Relaxed structures from a DFT study of the gas-phase protolysis Co(acac)2 + HCl → Co(acac)Cl + Hacac; Hacac: acetylacetone (enol), acac: acetylacetonate

They can include metastable forms and fragments. Learned potentials proposed many of the starting structures.

A free molecule (5 C, 1 Cl, 1 Co, 7 H and 2 O atoms, quartet), relaxed in ωB97X-D3(BJ):
16
pbc="F F F"
Co 2.333 0.933 -0.539
C -1.758 1.908 -0.496
H -1.675 2.817 0.12
H -1.834 2.233 -1.545
H -2.662 1.354 -0.216
C -0.503 1.09 -0.33
O 0.581 1.692 -0.64
C -0.585 -0.234 0.136
H -1.574 -0.629 0.366
C 0.518 -1.085 0.326
C 0.307 -2.489 0.831
H -0.751 -2.716 1.014
H 0.881 -2.623 1.761
H 0.714 -3.197 0.093
O 1.736 -0.767 0.101
Cl 4.272 1.711 -0.98

The products' complex (10 C, 1 Cl, 1 Co, 15 H and 4 O atoms, quartet), relaxed in ωB97X-D3(BJ):
31
pbc="F F F"
Co 0.144 -0.156 -1.653
C -2.689 -3.267 -1.282
H -2.238 -3.816 -0.441
H -2.406 -3.796 -2.205
H -3.782 -3.268 -1.179
C -2.106 -1.874 -1.324
O -0.838 -1.821 -1.412
C -2.973 -0.764 -1.258
H -4.041 -0.973 -1.183
C -2.583 0.588 -1.248
C -3.641 1.66 -1.124
H -3.422 2.277 -0.239
H -3.583 2.32 -2.004
H -4.655 1.248 -1.042
O -1.386 1.018 -1.328
C 1.642 2.308 -0.324
H 0.56 2.484 -0.439
H 2.12 3.173 0.152
H 2.049 2.161 -1.339
C 1.854 1.043 0.449
O 1.259 -0.011 0.076
C 2.721 1.011 1.584
H 3.225 1.924 1.899
C 2.946 -0.156 2.284
C 3.856 -0.247 3.467
H 4.652 -0.977 3.256
H 4.303 0.725 3.709
H 3.289 -0.62 4.334
O 2.375 -1.301 1.964
Cl 1.541 0.237 -3.314
H 1.804 -1.13 1.165
